Relaxed structures: Al0.6875Ga0.3125N/GaN on GaN(0001)

Each layer is strained to the substrate's lattice, and an alloy is one quasirandom cell.

A superlattice of the two layers (Al18Ga30N48), relaxed in r2SCAN:
96
Lattice="6.364 0 0 -3.182 5.5114 0 0 0 30.5322" pbc="T T T"
N 0.035 1.857 0.663
N 3.146 1.857 0.658
N -1.591 4.592 0.679
N 1.59 4.55 0.659
Al 1.592 0.917 1.24
Ga 4.771 0.916 1.244
Al -0.001 3.676 1.241
Al 3.182 3.674 1.237
N 1.593 0.917 3.136
N 0.001 3.676 3.139
N 3.181 3.673 3.131
N 4.77 0.916 3.196
Al 0.006 1.839 3.71
Al 3.175 1.843 3.719
Al -1.595 4.592 3.707
Al 1.594 4.584 3.723
N 0.005 1.837 5.593
N 3.177 1.878 5.612
N -1.628 4.574 5.601
N 1.626 4.569 5.62
Ga 1.592 0.915 6.238
Ga 4.772 0.921 6.229
Ga -0.006 3.675 6.231
Al 3.186 3.673 6.228
N 3.223 3.654 8.129
N 1.591 0.915 8.205
N 4.774 0.959 8.191
N -0.038 3.654 8.186
Al 3.179 1.844 8.749
Al 0.004 1.838 8.759
Al -1.596 4.59 8.759
Ga 1.598 4.586 8.752
N 3.146 1.863 10.644
N 0.036 1.859 10.651
N -1.594 4.591 10.664
N 1.594 4.551 10.702
Al 1.592 0.919 11.239
Al -0.006 3.672 11.249
Ga 4.772 0.926 11.253
Al 3.188 3.671 11.255
N 1.592 0.919 13.138
N -0.003 3.673 13.145
N 3.185 3.672 13.148
N 4.773 0.921 13.202
Al 0.007 1.84 13.725
Al 3.176 1.84 13.727
Al -1.59 4.594 13.716
Al 1.591 4.586 13.721
N 0.004 1.839 15.615
N 3.179 1.839 15.616
N -1.591 4.594 15.609
N 1.591 4.59 15.613
Ga 1.591 0.918 16.26
Ga 4.774 0.919 16.251
Ga 0 3.675 16.257
Ga 3.183 3.676 16.257
N 1.591 0.919 18.22
N 4.773 0.919 18.215
N -0.001 3.675 18.218
N 3.183 3.676 18.218
Ga -0.001 1.838 18.849
Ga 3.183 1.838 18.848
Ga 1.591 4.594 18.848
Ga -1.591 4.593 18.851
N 0 1.838 20.811
N 3.182 1.838 20.811
N -1.591 4.593 20.813
N 1.591 4.594 20.811
Ga 1.591 0.92 21.444
Ga 4.773 0.919 21.444
Ga 0 3.675 21.444
Ga 3.181 3.675 21.444
N 1.591 0.92 23.407
N 4.773 0.919 23.407
N 0 3.675 23.407
N 3.181 3.675 23.407
Ga -0.001 1.837 24.04
Ga 3.182 1.837 24.041
Ga -1.591 4.593 24.038
Ga 1.591 4.594 24.041
N -0.001 1.837 26.004
N 3.182 1.837 26.004
N -1.591 4.593 26
N 1.591 4.593 26.004
Ga 1.59 0.917 26.634
Ga 4.773 0.919 26.639
Ga -0.002 3.675 26.634
Ga 3.183 3.675 26.634
N 1.59 0.916 28.595
N 4.773 0.918 28.604
N -0.003 3.675 28.595
N 3.184 3.675 28.595
Ga 0.003 1.839 29.231
Ga 3.179 1.838 29.229
Ga -1.591 4.593 29.237
Ga 1.59 4.589 29.227
